Relaxed structures from a DFT study of SiH3(NEt2) adsorbed on hydroxylated anatase TiO2(001), with 4.7 terminal OH per nm²

They can include metastable forms and reference structures, such as a clean host or a free molecule. Learned potentials proposed many of the starting structures, and made any amorphous part.

A slab (C4H25NO78SiTi36), relaxed in r2SCAN+rVV10 with the first 63 atoms held:
145
Lattice="11.3252 0 0 0 11.3252 0 0 0 33" pbc="T T F"
H 8.209 0.358 5
H 1.219 0.565 5.51
H 5.074 3.08 5.616
O 7.602 0.597 5.709
H 11.316 2.146 5.725
O 0.296 0.587 5.818
O 3.492 0.589 5.821
H 3.692 1.567 5.768
H 7.426 2.144 5.76
O 11.254 3.138 5.788
O 4.137 3.077 5.883
O 7.269 3.125 5.881
O 0.017 5.879 6.621
O 3.733 5.895 6.627
O 7.56 5.909 6.598
O 11.28 9.149 6.622
O 3.805 9.166 6.598
O 7.571 9.197 6.658
Ti 11.31 4.165 7.205
Ti 3.755 10.856 7.22
Ti 7.536 10.867 7.233
Ti 3.772 4.221 7.28
Ti 7.527 4.213 7.252
Ti 11.322 10.812 7.269
Ti -0.001 7.499 7.414
Ti 3.772 7.538 7.405
Ti 7.549 7.511 7.417
O 9.453 11.131 7.65
O 5.666 11.151 7.643
O 1.909 3.917 7.657
O 9.411 4.004 7.693
O 5.644 4.198 7.778
O 5.663 7.532 7.775
O 9.434 7.519 7.785
O 1.884 7.566 7.78
O 1.871 10.9 7.752
O 3.765 3.738 9.233
O 7.541 3.722 9.218
O 11.323 3.737 9.187
O 7.551 11.246 9.197
O 11.315 11.25 9.237
O 3.781 11.277 9.204
O 3.774 7.502 9.328
O 7.546 7.479 9.333
O 11.324 7.494 9.337
Ti 1.874 3.714 9.639
Ti 9.431 3.734 9.633
Ti 5.655 11.305 9.639
Ti 9.438 11.298 9.65
Ti 5.659 3.75 9.663
Ti 1.887 7.501 9.727
Ti 5.658 7.518 9.728
Ti 9.437 7.51 9.728
Ti 1.89 11.271 9.658
O 1.877 1.839 10.058
O 5.665 1.846 10.059
O 9.434 1.844 10.06
O 1.883 5.615 10.093
O 5.657 5.631 10.125
O 9.435 5.617 10.103
O 1.894 9.389 10.119
O 5.66 9.404 10.093
O 9.427 9.398 10.096
O 1.885 11.291 11.648
O 5.644 11.286 11.604
O 9.442 11.296 11.634
O 1.884 3.725 11.676
O 5.67 3.727 11.692
O 9.412 3.729 11.68
O 1.872 7.512 11.671
O 5.662 7.516 11.699
O 9.438 7.509 11.689
Ti 1.876 9.411 12.042
Ti 5.658 9.41 12.029
Ti 9.439 9.415 12.031
Ti 5.655 1.831 12.074
Ti 1.876 1.851 12.108
Ti 9.44 1.863 12.096
Ti 1.872 5.607 12.094
Ti 5.669 5.59 12.124
Ti 9.433 5.599 12.127
O 3.768 9.415 12.435
O 7.546 9.421 12.422
O 11.321 9.421 12.439
O 7.543 1.819 12.509
O 3.776 1.857 12.529
O 11.313 1.863 12.535
O 3.777 5.629 12.532
O 11.319 5.595 12.547
O 7.539 5.631 12.584
O 5.667 1.395 13.977
O 1.904 1.56 14.049
O 1.891 6.033 13.992
O 1.883 9.391 13.999
O 5.66 9.441 13.979
O 9.432 9.393 13.979
O 9.396 1.613 14.07
O 5.629 5.759 14.127
O 9.451 5.855 14.079
Ti 7.546 9.38 14.343
Ti 3.772 9.399 14.352
Ti 11.317 9.4 14.372
Ti 7.539 1.344 14.462
Ti 3.787 1.364 14.487
Ti 11.316 1.402 14.528
Ti 0.008 6.082 14.524
Ti 3.768 6.079 14.477
Ti 7.556 6.04 14.567
O 3.814 7.754 15.134
O 7.522 7.753 15.141
O 11.306 7.774 15.183
O 3.746 11.017 15.19
O 7.583 11.014 15.162
O 11.309 11.016 15.211
O 4.013 2.45 15.893
O 0.022 2.462 15.883
O 7.204 2.479 15.884
H 3.802 3.432 15.926
H 0.115 3.978 15.905
O 3.372 4.929 15.882
O 0.261 4.982 15.9
H 7.565 4.044 16.038
O 7.617 5.035 16.015
H 6.254 2.505 16.1
H 2.411 4.917 16.056
H 1.594 11.208 17.064
H 0.354 1.854 17.158
H 2.582 1.297 17.399
H 9.329 1.844 17.548
H 10.742 11.072 17.711
C 1.866 0.601 17.839
N 0.619 1.394 18.128
C 10.772 0.524 18.477
C 9.474 1.307 18.486
H 8.641 0.615 18.605
H 3.357 10.711 18.743
H 11.21 3.838 18.878
H 2.265 3.269 18.951
C 2.455 11.239 19.052
Si 0.887 2.815 19.221
H 9.428 2.025 19.308
H 10.963 0.057 19.445
H 1.775 10.505 19.485
H 2.742 0.626 19.829
H 0.728 2.343 20.615

A slab (C4H25NO78SiTi36), relaxed in r2SCAN+rVV10 with the first 63 atoms held:
145
Lattice="11.3252 0 0 0 11.3252 0 0 0 33" pbc="T T F"
H 8.209 0.358 5
H 1.219 0.565 5.51
H 5.074 3.08 5.616
O 7.602 0.597 5.709
H 11.316 2.146 5.725
O 0.296 0.587 5.818
O 3.492 0.589 5.821
H 3.692 1.567 5.768
H 7.426 2.144 5.76
O 11.254 3.138 5.788
O 4.137 3.077 5.883
O 7.269 3.125 5.881
O 0.017 5.879 6.621
O 3.733 5.895 6.627
O 7.56 5.909 6.598
O 11.28 9.149 6.622
O 3.805 9.166 6.598
O 7.571 9.197 6.658
Ti 11.31 4.165 7.205
Ti 3.755 10.856 7.22
Ti 7.536 10.867 7.233
Ti 3.772 4.221 7.28
Ti 7.527 4.213 7.252
Ti 11.322 10.812 7.269
Ti -0.001 7.499 7.414
Ti 3.772 7.538 7.405
Ti 7.549 7.511 7.417
O 9.453 11.131 7.65
O 5.666 11.151 7.643
O 1.909 3.917 7.657
O 9.411 4.004 7.693
O 5.644 4.198 7.778
O 5.663 7.532 7.775
O 9.434 7.519 7.785
O 1.884 7.566 7.78
O 1.871 10.9 7.752
O 3.765 3.738 9.233
O 7.541 3.722 9.218
O 11.323 3.737 9.187
O 7.551 11.246 9.197
O 11.315 11.25 9.237
O 3.781 11.277 9.204
O 3.774 7.502 9.328
O 7.546 7.479 9.333
O 11.324 7.494 9.337
Ti 1.874 3.714 9.639
Ti 9.431 3.734 9.633
Ti 5.655 11.305 9.639
Ti 9.438 11.298 9.65
Ti 5.659 3.75 9.663
Ti 1.887 7.501 9.727
Ti 5.658 7.518 9.728
Ti 9.437 7.51 9.728
Ti 1.89 11.271 9.658
O 1.877 1.839 10.058
O 5.665 1.846 10.059
O 9.434 1.844 10.06
O 1.883 5.615 10.093
O 5.657 5.631 10.125
O 9.435 5.617 10.103
O 1.894 9.389 10.119
O 5.66 9.404 10.093
O 9.427 9.398 10.096
O 1.886 11.292 11.65
O 5.645 11.284 11.602
O 9.442 11.295 11.633
O 1.887 3.727 11.674
O 5.668 3.728 11.692
O 9.413 3.729 11.681
O 1.87 7.513 11.673
O 5.661 7.516 11.698
O 9.442 7.51 11.689
Ti 1.876 9.413 12.043
Ti 5.655 9.409 12.029
Ti 9.442 9.414 12.033
Ti 5.652 1.83 12.07
Ti 1.881 1.855 12.106
Ti 9.443 1.861 12.096
Ti 1.873 5.608 12.096
Ti 5.667 5.59 12.124
Ti 9.434 5.598 12.127
O 3.767 9.416 12.437
O 7.547 9.418 12.422
O 11.322 9.426 12.446
O 7.542 1.826 12.504
O 3.777 1.861 12.53
O 11.317 1.868 12.531
O 3.777 5.632 12.533
O 11.319 5.595 12.548
O 7.539 5.631 12.583
O 5.668 1.367 13.965
O 1.89 6.023 13.997
O 1.881 9.392 14.001
O 5.66 9.427 13.978
O 9.433 9.398 13.984
O 1.909 1.574 14.052
O 9.393 1.581 14.062
O 5.631 5.757 14.128
O 9.45 5.857 14.077
Ti 7.544 9.37 14.339
Ti 7.533 1.33 14.446
Ti 3.77 9.398 14.355
Ti 11.32 9.402 14.381
Ti 0.004 1.401 14.522
Ti 3.79 1.364 14.495
Ti 0.008 6.077 14.525
Ti 3.768 6.075 14.482
Ti 7.557 6.033 14.565
O 3.81 7.749 15.136
O 7.528 7.745 15.145
O 11.304 7.775 15.184
O 3.749 11.012 15.187
O 7.576 11.001 15.163
O 11.308 11.018 15.237
O 11.3 2.45 15.876
O 4.072 2.455 15.879
O 7.189 2.461 15.875
H 3.835 3.429 15.933
H 0.111 3.961 15.907
O 3.388 4.925 15.887
O 0.235 4.969 15.895
H 7.552 4.028 16.022
O 7.626 5.018 16.01
H 6.232 2.496 16.066
H 2.434 4.903 16.087
H 9.463 11.082 16.97
H 10.911 1.628 17.079
H 8.655 1.239 17.434
H 1.877 0.459 17.499
H 9.811 3.68 17.717
C 9.333 0.463 17.789
H 0.269 9.911 17.78
N 10.676 1.101 18.001
Si 0.72 11.238 18.229
C 9.688 3.292 18.728
H 8.659 2.952 18.847
H 7.853 10.613 18.768
C 10.694 2.198 19.029
H 0.383 2.604 19.011
C 8.791 11.105 19.025
H 9.848 4.117 19.422
H 9.472 10.338 19.401
H 0.974 11.226 19.69
H 8.585 0.486 19.831
H 10.533 1.752 20.012

A slab (C4H25NO78SiTi36), relaxed in r2SCAN+rVV10 with the first 63 atoms held:
145
Lattice="11.3252 0 0 0 11.3252 0 0 0 33" pbc="T T F"
H 8.209 0.358 5
H 1.219 0.565 5.51
H 5.074 3.08 5.616
O 7.602 0.597 5.709
H 11.316 2.146 5.725
O 0.296 0.587 5.818
O 3.492 0.589 5.821
H 3.692 1.567 5.768
H 7.426 2.144 5.76
O 11.254 3.138 5.788
O 4.137 3.077 5.883
O 7.269 3.125 5.881
O 0.017 5.879 6.621
O 3.733 5.895 6.627
O 7.56 5.909 6.598
O 11.28 9.149 6.622
O 3.805 9.166 6.598
O 7.571 9.197 6.658
Ti 11.31 4.165 7.205
Ti 3.755 10.856 7.22
Ti 7.536 10.867 7.233
Ti 3.772 4.221 7.28
Ti 7.527 4.213 7.252
Ti 11.322 10.812 7.269
Ti -0.001 7.499 7.414
Ti 3.772 7.538 7.405
Ti 7.549 7.511 7.417
O 9.453 11.131 7.65
O 5.666 11.151 7.643
O 1.909 3.917 7.657
O 9.411 4.004 7.693
O 5.644 4.198 7.778
O 5.663 7.532 7.775
O 9.434 7.519 7.785
O 1.884 7.566 7.78
O 1.871 10.9 7.752
O 3.765 3.738 9.233
O 7.541 3.722 9.218
O 11.323 3.737 9.187
O 7.551 11.246 9.197
O 11.315 11.25 9.237
O 3.781 11.277 9.204
O 3.774 7.502 9.328
O 7.546 7.479 9.333
O 11.324 7.494 9.337
Ti 1.874 3.714 9.639
Ti 9.431 3.734 9.633
Ti 5.655 11.305 9.639
Ti 9.438 11.298 9.65
Ti 5.659 3.75 9.663
Ti 1.887 7.501 9.727
Ti 5.658 7.518 9.728
Ti 9.437 7.51 9.728
Ti 1.89 11.271 9.658
O 1.877 1.839 10.058
O 5.665 1.846 10.059
O 9.434 1.844 10.06
O 1.883 5.615 10.093
O 5.657 5.631 10.125
O 9.435 5.617 10.103
O 1.894 9.389 10.119
O 5.66 9.404 10.093
O 9.427 9.398 10.096
O 5.665 11.299 11.645
O 9.417 11.286 11.628
O 1.886 3.729 11.674
O 5.616 3.737 11.676
O 9.453 3.735 11.669
O 1.875 7.511 11.666
O 5.658 7.506 11.695
O 9.429 7.495 11.693
O 1.89 11.285 11.655
Ti 1.885 9.416 12.043
Ti 5.689 9.421 12.039
Ti 9.398 9.412 12.036
Ti 1.889 1.855 12.1
Ti 5.666 1.855 12.121
Ti 9.416 1.852 12.078
Ti 1.876 5.613 12.08
Ti 5.628 5.598 12.098
Ti 9.446 5.593 12.111
O 3.777 9.409 12.436
O 7.547 9.393 12.4
O 11.316 9.401 12.436
O 0.007 1.799 12.496
O 3.759 1.802 12.546
O 7.544 1.895 12.477
O 3.768 5.643 12.524
O 11.311 5.61 12.538
O 7.528 5.585 12.555
O 9.444 1.63 13.988
O 1.885 6.038 13.975
O 1.886 9.374 14.004
O 5.678 9.362 13.994
O 9.414 9.391 13.989
O 1.855 1.713 14.087
O 5.667 1.783 14.073
O 5.615 5.668 14.15
O 9.435 5.752 14.124
Ti 3.781 9.403 14.338
Ti 11.315 9.385 14.336
Ti 7.546 9.478 14.403
Ti 0.002 1.41 14.465
Ti 3.784 1.445 14.536
Ti 7.579 1.662 14.535
Ti 7.517 5.65 14.488
Ti 0.011 6.054 14.503
Ti 3.74 6.071 14.493
O 7.444 11.217 14.806
O 7.591 3.774 14.877
O 7.476 7.549 14.987
O 3.828 7.739 15.128
O 11.283 7.743 15.13
O 3.801 11.052 15.094
O 11.308 11.056 15.081
H 7.75 3.657 15.828
O 11.023 2.491 15.94
O 0.339 4.972 15.891
O 3.311 4.977 15.913
O 3.741 2.42 16.001
H 0.101 3.997 15.965
H 3.631 3.406 16.053
H 2.35 4.974 16.102
H 7.995 9.344 16.195
H 10.101 2.394 16.253
O 8.089 1.888 16.364
Si 7.872 7.706 16.623
H 5.791 3.638 16.651
N 7.608 5.856 16.779
H 8.073 1.063 16.859
H 5.528 6.133 16.854
H 9.644 5.441 16.982
H 9.293 7.774 17.031
H 8.615 4.077 17.375
C 6.29 5.607 17.436
C 8.716 5.164 17.482
C 5.901 4.153 17.603
H 6.857 8.155 17.611
H 4.934 4.103 18.105
H 6.62 3.599 18.208
H 6.292 6.096 18.417
C 8.831 5.487 18.967
H 8.905 6.562 19.139
H 9.735 5.023 19.363
H 7.984 5.107 19.54

A slab (C4H25NO78SiTi36), relaxed in r2SCAN+rVV10 with the first 63 atoms held:
145
Lattice="11.3252 0 0 0 11.3252 0 0 0 33" pbc="T T F"
H 8.209 0.358 5
H 1.219 0.565 5.51
H 5.074 3.08 5.616
O 7.602 0.597 5.709
H 11.316 2.146 5.725
O 0.296 0.587 5.818
O 3.492 0.589 5.821
H 3.692 1.567 5.768
H 7.426 2.144 5.76
O 11.254 3.138 5.788
O 4.137 3.077 5.883
O 7.269 3.125 5.881
O 0.017 5.879 6.621
O 3.733 5.895 6.627
O 7.56 5.909 6.598
O 11.28 9.149 6.622
O 3.805 9.166 6.598
O 7.571 9.197 6.658
Ti 11.31 4.165 7.205
Ti 3.755 10.856 7.22
Ti 7.536 10.867 7.233
Ti 3.772 4.221 7.28
Ti 7.527 4.213 7.252
Ti 11.322 10.812 7.269
Ti -0.001 7.499 7.414
Ti 3.772 7.538 7.405
Ti 7.549 7.511 7.417
O 9.453 11.131 7.65
O 5.666 11.151 7.643
O 1.909 3.917 7.657
O 9.411 4.004 7.693
O 5.644 4.198 7.778
O 5.663 7.532 7.775
O 9.434 7.519 7.785
O 1.884 7.566 7.78
O 1.871 10.9 7.752
O 3.765 3.738 9.233
O 7.541 3.722 9.218
O 11.323 3.737 9.187
O 7.551 11.246 9.197
O 11.315 11.25 9.237
O 3.781 11.277 9.204
O 3.774 7.502 9.328
O 7.546 7.479 9.333
O 11.324 7.494 9.337
Ti 1.874 3.714 9.639
Ti 9.431 3.734 9.633
Ti 5.655 11.305 9.639
Ti 9.438 11.298 9.65
Ti 5.659 3.75 9.663
Ti 1.887 7.501 9.727
Ti 5.658 7.518 9.728
Ti 9.437 7.51 9.728
Ti 1.89 11.271 9.658
O 1.877 1.839 10.058
O 5.665 1.846 10.059
O 9.434 1.844 10.06
O 1.883 5.615 10.093
O 5.657 5.631 10.125
O 9.435 5.617 10.103
O 1.894 9.389 10.119
O 5.66 9.404 10.093
O 9.427 9.398 10.096
O 1.888 11.292 11.648
O 5.642 11.284 11.601
O 9.441 11.298 11.637
O 1.877 3.725 11.675
O 5.672 3.727 11.692
O 9.416 3.729 11.681
O 1.871 7.512 11.672
O 5.658 7.516 11.698
O 9.437 7.509 11.688
Ti 1.874 9.411 12.043
Ti 5.654 9.41 12.03
Ti 9.441 9.415 12.031
Ti 5.651 1.829 12.072
Ti 1.879 1.851 12.107
Ti 9.447 1.863 12.103
Ti 1.871 5.606 12.094
Ti 5.664 5.589 12.121
Ti 9.431 5.599 12.126
O 3.766 9.418 12.437
O 7.545 9.423 12.42
O 11.321 9.428 12.441
O 7.546 1.82 12.509
O 3.776 1.865 12.527
O 11.316 1.856 12.543
O 3.774 5.629 12.529
O 11.314 5.605 12.545
O 7.537 5.636 12.581
O 5.666 1.369 13.961
O 1.912 1.562 14.048
O 1.888 6.016 13.995
O 1.88 9.389 14
O 5.66 9.428 13.979
O 9.43 9.381 13.977
O 9.396 1.638 14.087
O 5.627 5.756 14.123
O 9.444 5.846 14.083
Ti 7.545 9.378 14.337
Ti 7.536 1.347 14.45
Ti 3.768 9.399 14.355
Ti 11.317 9.406 14.377
Ti 0.009 1.402 14.541
Ti 3.79 1.364 14.493
Ti 0.004 6.088 14.519
Ti 3.766 6.076 14.478
Ti 7.551 6.042 14.56
O 3.811 7.747 15.131
O 7.525 7.748 15.141
O 7.588 11.015 15.148
O 11.299 7.771 15.182
O 3.755 11.015 15.18
O 11.286 11.017 15.207
O 0.061 2.476 15.882
O 4.074 2.461 15.879
O 7.137 2.477 15.872
H 3.836 3.434 15.926
H 0.165 3.981 15.865
O 3.385 4.931 15.893
O 0.244 4.994 15.907
H 7.43 4.041 15.986
O 7.58 5.025 16.013
H 6.176 2.474 16.052
H 2.428 4.915 16.079
H 9.135 3.331 17.068
H 11.011 2.321 17.268
H 8.763 0.538 17.395
H 1.887 2.981 17.953
C 9.522 3.445 18.078
H 10.083 4.38 18.095
H 10.963 11.087 18.217
N 10.521 2.332 18.259
Si 9.816 0.667 18.415
H 0.972 4.437 18.36
C 1.352 3.493 18.754
H 7.762 4.311 18.882
H 7.762 2.558 18.981
C 8.393 3.444 19.082
C 0.236 2.622 19.299
H 0.642 1.666 19.643
H 2.062 3.717 19.551
H 9.292 0.547 19.794
H 11.057 3.086 20.149
H 8.745 3.508 20.114

A slab (C4H25NO78SiTi36), relaxed in r2SCAN+rVV10 with the first 63 atoms held:
145
Lattice="11.3252 0 0 0 11.3252 0 0 0 33" pbc="T T F"
H 8.209 0.358 5
H 1.219 0.565 5.51
H 5.074 3.08 5.616
O 7.602 0.597 5.709
H 11.316 2.146 5.725
O 0.296 0.587 5.818
O 3.492 0.589 5.821
H 3.692 1.567 5.768
H 7.426 2.144 5.76
O 11.254 3.138 5.788
O 4.137 3.077 5.883
O 7.269 3.125 5.881
O 0.017 5.879 6.621
O 3.733 5.895 6.627
O 7.56 5.909 6.598
O 11.28 9.149 6.622
O 3.805 9.166 6.598
O 7.571 9.197 6.658
Ti 11.31 4.165 7.205
Ti 3.755 10.856 7.22
Ti 7.536 10.867 7.233
Ti 3.772 4.221 7.28
Ti 7.527 4.213 7.252
Ti 11.322 10.812 7.269
Ti -0.001 7.499 7.414
Ti 3.772 7.538 7.405
Ti 7.549 7.511 7.417
O 9.453 11.131 7.65
O 5.666 11.151 7.643
O 1.909 3.917 7.657
O 9.411 4.004 7.693
O 5.644 4.198 7.778
O 5.663 7.532 7.775
O 9.434 7.519 7.785
O 1.884 7.566 7.78
O 1.871 10.9 7.752
O 3.765 3.738 9.233
O 7.541 3.722 9.218
O 11.323 3.737 9.187
O 7.551 11.246 9.197
O 11.315 11.25 9.237
O 3.781 11.277 9.204
O 3.774 7.502 9.328
O 7.546 7.479 9.333
O 11.324 7.494 9.337
Ti 1.874 3.714 9.639
Ti 9.431 3.734 9.633
Ti 5.655 11.305 9.639
Ti 9.438 11.298 9.65
Ti 5.659 3.75 9.663
Ti 1.887 7.501 9.727
Ti 5.658 7.518 9.728
Ti 9.437 7.51 9.728
Ti 1.89 11.271 9.658
O 1.877 1.839 10.058
O 5.665 1.846 10.059
O 9.434 1.844 10.06
O 1.883 5.615 10.093
O 5.657 5.631 10.125
O 9.435 5.617 10.103
O 1.894 9.389 10.119
O 5.66 9.404 10.093
O 9.427 9.398 10.096
O 5.644 11.286 11.606
O 9.44 11.295 11.634
O 1.885 3.725 11.675
O 5.668 3.726 11.693
O 9.41 3.728 11.68
O 1.872 7.512 11.669
O 5.661 7.516 11.699
O 9.436 7.508 11.688
O 1.882 11.292 11.651
Ti 1.876 9.412 12.041
Ti 5.656 9.411 12.029
Ti 9.437 9.414 12.03
Ti 5.652 1.831 12.078
Ti 1.873 1.853 12.11
Ti 9.438 1.861 12.097
Ti 1.872 5.608 12.092
Ti 5.669 5.589 12.123
Ti 9.432 5.598 12.126
O 3.768 9.414 12.435
O 7.545 9.42 12.422
O 11.32 9.416 12.436
O 7.54 1.819 12.511
O 3.772 1.852 12.532
O 11.311 1.864 12.536
O 3.777 5.63 12.529
O 11.318 5.596 12.545
O 7.539 5.63 12.583
O 5.664 1.409 13.985
O 1.89 6.042 13.987
O 1.882 9.38 13.997
O 5.659 9.442 13.979
O 9.43 9.39 13.978
O 1.899 1.583 14.056
O 9.394 1.61 14.068
O 5.629 5.758 14.126
O 9.452 5.85 14.08
Ti 7.545 9.379 14.342
Ti 3.77 9.398 14.351
Ti 11.316 9.396 14.367
Ti 7.539 1.346 14.466
Ti 3.782 1.366 14.493
Ti 11.314 1.407 14.534
Ti 0.009 6.081 14.52
Ti 3.769 6.08 14.472
Ti 7.556 6.037 14.567
O 3.818 7.753 15.135
O 7.521 7.751 15.14
O 11.303 7.77 15.184
O 3.736 11.017 15.186
O 7.581 11.013 15.159
O 11.314 11.016 15.188
O 3.996 2.437 15.915
O 7.218 2.473 15.896
O 11.312 2.458 15.901
H 3.795 3.42 15.932
H 0.101 3.971 15.89
O 3.363 4.923 15.868
O 0.275 4.972 15.89
H 7.573 4.04 16.04
H 2.398 4.906 16.02
O 7.616 5.032 16.014
H 6.271 2.495 16.124
H 9.799 0.349 17.211
H 0.336 2.013 17.213
H 1.264 11.259 17.236
H 2.518 1.146 17.405
C 1.713 0.637 17.938
C 10.068 0.07 18.229
N 0.674 1.688 18.225
H 2.54 3.561 18.204
H 10.674 10.489 18.185
H 0.243 4.2 18.849
H 9.151 11.158 18.768
C 10.775 1.202 18.944
H 3.012 10.556 18.863
H 10.11 2.066 19.02
Si 1.327 3.208 18.962
C 2.238 11.259 19.171
H 1.461 10.69 19.685
H 2.687 0.628 19.884
H 11.066 0.916 19.958
H 1.63 2.919 20.382

A slab (C4H25NO78SiTi36), relaxed in r2SCAN+rVV10 with the first 63 atoms held:
145
Lattice="11.3252 0 0 0 11.3252 0 0 0 33" pbc="T T F"
H 8.209 0.358 5
H 1.219 0.565 5.51
H 5.074 3.08 5.616
O 7.602 0.597 5.709
H 11.316 2.146 5.725
O 0.296 0.587 5.818
O 3.492 0.589 5.821
H 3.692 1.567 5.768
H 7.426 2.144 5.76
O 11.254 3.138 5.788
O 4.137 3.077 5.883
O 7.269 3.125 5.881
O 0.017 5.879 6.621
O 3.733 5.895 6.627
O 7.56 5.909 6.598
O 11.28 9.149 6.622
O 3.805 9.166 6.598
O 7.571 9.197 6.658
Ti 11.31 4.165 7.205
Ti 3.755 10.856 7.22
Ti 7.536 10.867 7.233
Ti 3.772 4.221 7.28
Ti 7.527 4.213 7.252
Ti 11.322 10.812 7.269
Ti -0.001 7.499 7.414
Ti 3.772 7.538 7.405
Ti 7.549 7.511 7.417
O 9.453 11.131 7.65
O 5.666 11.151 7.643
O 1.909 3.917 7.657
O 9.411 4.004 7.693
O 5.644 4.198 7.778
O 5.663 7.532 7.775
O 9.434 7.519 7.785
O 1.884 7.566 7.78
O 1.871 10.9 7.752
O 3.765 3.738 9.233
O 7.541 3.722 9.218
O 11.323 3.737 9.187
O 7.551 11.246 9.197
O 11.315 11.25 9.237
O 3.781 11.277 9.204
O 3.774 7.502 9.328
O 7.546 7.479 9.333
O 11.324 7.494 9.337
Ti 1.874 3.714 9.639
Ti 9.431 3.734 9.633
Ti 5.655 11.305 9.639
Ti 9.438 11.298 9.65
Ti 5.659 3.75 9.663
Ti 1.887 7.501 9.727
Ti 5.658 7.518 9.728
Ti 9.437 7.51 9.728
Ti 1.89 11.271 9.658
O 1.877 1.839 10.058
O 5.665 1.846 10.059
O 9.434 1.844 10.06
O 1.883 5.615 10.093
O 5.657 5.631 10.125
O 9.435 5.617 10.103
O 1.894 9.389 10.119
O 5.66 9.404 10.093
O 9.427 9.398 10.096
O 5.647 11.286 11.605
O 9.443 11.295 11.635
O 1.886 3.725 11.675
O 5.67 3.726 11.693
O 9.413 3.728 11.68
O 1.874 7.512 11.669
O 5.664 7.516 11.699
O 9.438 7.508 11.688
O 1.883 11.292 11.651
Ti 1.878 9.412 12.041
Ti 5.659 9.411 12.029
Ti 9.44 9.414 12.031
Ti 5.656 1.83 12.077
Ti 1.874 1.853 12.11
Ti 9.441 1.861 12.098
Ti 1.874 5.609 12.092
Ti 5.671 5.589 12.123
Ti 9.434 5.598 12.126
O 3.77 9.415 12.434
O 7.547 9.42 12.422
O 11.322 9.415 12.436
O 7.544 1.82 12.511
O 3.775 1.852 12.53
O 11.314 1.864 12.538
O 3.779 5.631 12.529
O 11.32 5.595 12.545
O 7.541 5.63 12.583
O 5.667 1.401 13.981
O 1.892 6.041 13.987
O 1.885 9.38 13.997
O 5.661 9.443 13.979
O 9.433 9.389 13.978
O 1.902 1.586 14.057
O 9.397 1.612 14.07
O 5.631 5.758 14.126
O 9.453 5.849 14.08
Ti 7.547 9.379 14.343
Ti 3.772 9.399 14.351
Ti 11.319 9.394 14.367
Ti 7.542 1.346 14.466
Ti 3.786 1.367 14.489
Ti 11.316 1.407 14.539
Ti 0.011 6.078 14.521
Ti 3.771 6.082 14.471
Ti 7.558 6.038 14.567
O 3.82 7.755 15.134
O 7.523 7.751 15.14
O 11.305 7.768 15.183
O 3.738 11.019 15.186
O 7.585 11.013 15.159
O 11.318 11.014 15.188
O 4.013 2.445 15.904
O 11.317 2.45 15.911
O 7.209 2.477 15.889
H 3.805 3.427 15.924
H 0.103 3.966 15.895
O 3.366 4.926 15.869
O 0.277 4.966 15.89
H 7.571 4.042 16.042
H 2.401 4.907 16.02
O 7.616 5.034 16.015
H 6.26 2.502 16.108
H 0.374 2.006 17.225
H 1.354 11.279 17.204
H 9.877 0.291 17.259
H 2.579 1.197 17.357
C 1.801 0.661 17.903
N 0.741 1.682 18.224
H 2.57 3.593 18.192
H 10.814 10.449 18.196
C 10.183 0.01 18.267
H 3.162 10.609 18.777
H 9.29 11.066 18.831
H 0.27 4.18 18.876
C 10.878 1.156 18.972
Si 1.375 3.209 18.965
H 10.191 1.999 19.076
C 2.376 11.285 19.114
H 1.63 10.687 19.641
H 2.824 0.659 19.823
H 11.206 0.869 19.974
H 1.704 2.914 20.377
